Relaxed structures: MgSbSe2Br

The outermost plane of Br on both faces of a (110) film of MgSbSe2Br was replaced by Cl or I. The film has 30 atoms in its cell. They relaxed, at the in-plane lattice that an earlier step gave it.

A (110) film of MgSbSe2Br, about 11 Å thick (on the ordered crystal's own axes), relaxed in PBEsol:
30
Lattice="9.9287 0.0017 0 -0.099 6.7878 0 0 0 23.3509" pbc="T T F"
Se 0.513 5.68 6.375
Br 4.139 5.832 6.723
Se 2.378 2.229 7.141
Sb 8.148 4.768 7.13
Mg 0.23 1.017 7.962
Se 7.547 0.252 8.211
Mg 4.476 1.065 8.203
Sb 1.963 4.439 8.41
Se 9.406 3.476 9.073
Br 5.653 3.152 9.187
Se 0.599 0.022 10.392
Br 4.253 0.038 10.526
Sb 7.962 5.994 10.762
Se 2.403 3.229 11.204
Mg 0 2.29 11.675
Mg 4.965 2.291 11.675
Se 7.527 1.354 12.147
Sb 1.868 5.377 12.589
Br 5.677 4.544 12.825
Se 9.33 4.561 12.959
Br 4.276 1.431 14.164
Se 0.524 1.107 14.278
Sb 7.966 0.144 14.941
Mg 5.453 3.518 15.148
Se 2.382 4.331 15.14
Mg 9.7 3.566 15.389
Se 7.551 2.354 16.21
Sb 1.683 6.602 16.221
Br 5.692 5.538 16.628
Se 9.317 5.69 16.976

A (110) film of MgSbSe2Br, about 11 Å thick (on the ordered crystal's own axes), relaxed in r2SCAN:
30
Lattice="9.9287 0.0017 0 -0.099 6.7878 0 0 0 23.3509" pbc="T T F"
Se 0.538 5.652 6.291
Br 4.204 5.847 6.595
Sb 8.166 4.728 7.041
Se 2.413 2.182 7.06
Mg 0.263 0.984 7.919
Se 7.586 0.214 8.125
Mg 4.548 1.044 8.129
Sb 1.985 4.389 8.285
Se 9.428 3.442 8.974
Br 5.629 3.17 9.147
Se 0.594 0.037 10.378
Br 4.287 0.049 10.459
Sb 7.956 6.038 10.734
Se 2.407 3.21 11.246
Mg 0 2.29 11.675
Mg 4.965 2.291 11.675
Se 7.523 1.373 12.105
Sb 1.875 5.332 12.617
Br 5.643 4.534 12.892
Se 9.335 4.546 12.973
Br 4.301 1.413 14.204
Se 0.501 1.14 14.377
Sb 7.945 0.193 15.066
Mg 5.382 3.539 15.222
Se 2.344 4.369 15.225
Mg 9.666 3.599 15.432
Se 7.517 2.401 16.291
Sb 1.664 6.643 16.31
Br 5.627 5.523 16.756
Se 9.293 5.719 17.06

A (110) film of MgSbSe2Br, about 11 Å thick (on the ordered crystal's own axes), with Cl for the outermost Br, relaxed in PBEsol:
30
Lattice="9.9287 0.0017 0 -0.099 6.7878 0 0 0 23.6041" pbc="T T F"
Se 0.534 5.688 6.507
Cl 4.079 5.885 7.031
Sb 8.173 4.764 7.246
Se 2.374 2.238 7.263
Mg 0.228 1.02 8.088
Se 7.545 0.237 8.324
Mg 4.44 1.028 8.335
Sb 1.972 4.438 8.552
Se 9.415 3.476 9.202
Br 5.646 3.121 9.294
Se 0.602 0.023 10.517
Br 4.241 0.038 10.679
Sb 7.965 5.99 10.88
Se 2.403 3.23 11.341
Mg 0 2.29 11.802
Mg 4.965 2.291 11.802
Se 7.527 1.353 12.263
Sb 1.865 5.38 12.724
Br 5.688 4.544 12.926
Se 9.327 4.559 13.087
Br 4.283 1.462 14.31
Se 0.514 1.107 14.402
Sb 7.957 0.144 15.052
Mg 5.489 3.555 15.269
Se 2.385 4.345 15.28
Mg 9.701 3.562 15.516
Se 7.556 2.344 16.341
Sb 1.658 6.606 16.359
Cl 5.752 5.485 16.573
Se 9.297 5.683 17.097

A (110) film of MgSbSe2Br, about 11 Å thick (on the ordered crystal's own axes), with Cl for the outermost Br, relaxed in r2SCAN:
30
Lattice="9.9287 0.0017 0 -0.099 6.7878 0 0 0 23.6041" pbc="T T F"
Se 0.564 5.662 6.426
Cl 4.156 5.904 6.912
Se 2.415 2.194 7.186
Sb 8.194 4.729 7.157
Mg 0.269 0.989 8.046
Se 7.587 0.205 8.24
Mg 4.521 1.012 8.262
Sb 1.995 4.388 8.435
Se 9.438 3.445 9.104
Br 5.627 3.147 9.258
Se 0.597 0.038 10.504
Br 4.28 0.05 10.61
Sb 7.957 6.036 10.852
Se 2.406 3.211 11.381
Mg 0 2.29 11.802
Mg 4.965 2.291 11.802
Se 7.523 1.371 12.223
Sb 1.873 5.335 12.753
Br 5.65 4.533 12.994
Se 9.333 4.544 13.1
Br 4.302 1.436 14.346
Se 0.492 1.138 14.5
Sb 7.934 0.195 15.169
Mg 5.408 3.571 15.342
Se 2.342 4.377 15.365
Mg 9.661 3.594 15.558
Se 7.515 2.389 16.418
Sb 1.636 6.641 16.448
Cl 5.674 5.467 16.692
Se 9.266 5.709 17.178

A (110) film of MgSbSe2Br, about 11 Å thick (on the ordered crystal's own axes), with I for the outermost Br, relaxed in PBEsol:
30
Lattice="9.9287 0.0017 0 -0.099 6.7878 0 0 0 23.6041" pbc="T T F"
Se 0.469 5.66 6.49
I 4.198 5.773 6.577
Se 2.369 2.206 7.273
Sb 8.096 4.767 7.274
Mg 0.217 1.001 8.087
Mg 4.514 1.11 8.32
Se 7.539 0.263 8.359
Sb 1.936 4.43 8.511
Se 9.385 3.469 9.197
Br 5.652 3.193 9.334
Se 0.594 0.019 10.517
Br 4.267 0.04 10.62
Sb 7.959 5.996 10.904
Se 2.401 3.227 11.316
Mg 0 2.29 11.802
Mg 4.965 2.291 11.802
Se 7.528 1.356 12.288
Sb 1.872 5.374 12.7
Br 5.663 4.543 12.984
Se 9.335 4.564 13.087
Br 4.278 1.389 14.27
Se 0.545 1.114 14.407
Sb 7.994 0.152 15.093
Se 2.39 4.319 15.245
Mg 5.415 3.473 15.284
Mg 9.713 3.581 15.518
Se 7.56 2.377 16.331
Sb 1.734 6.604 16.33
I 5.632 5.597 17.027
Se 9.362 5.71 17.114

A (110) film of MgSbSe2Br, about 11 Å thick (on the ordered crystal's own axes), with I for the outermost Br, relaxed in r2SCAN:
30
Lattice="9.9287 0.0017 0 -0.099 6.7878 0 0 0 23.6041" pbc="T T F"
Se 0.489 5.637 6.404
I 4.252 5.792 6.424
Se 2.396 2.161 7.187
Sb 8.119 4.72 7.188
Mg 0.245 0.973 8.047
Mg 4.573 1.088 8.243
Se 7.573 0.221 8.275
Sb 1.963 4.388 8.375
Se 9.413 3.44 9.103
Br 5.622 3.204 9.289
Se 0.589 0.035 10.503
Br 4.296 0.05 10.551
Sb 7.952 6.041 10.876
Se 2.408 3.208 11.361
Mg 0 2.29 11.802
Mg 4.965 2.291 11.802
Se 7.522 1.375 12.244
Sb 1.878 5.329 12.728
Br 5.634 4.533 13.053
Se 9.34 4.548 13.101
Br 4.307 1.379 14.315
Se 0.516 1.143 14.501
Sb 7.967 0.194 15.229
Se 2.356 4.362 15.329
Mg 5.356 3.494 15.362
Mg 9.685 3.609 15.557
Se 7.533 2.422 16.417
Sb 1.712 6.65 16.416
I 5.579 5.579 17.18
Se 9.342 5.734 17.2
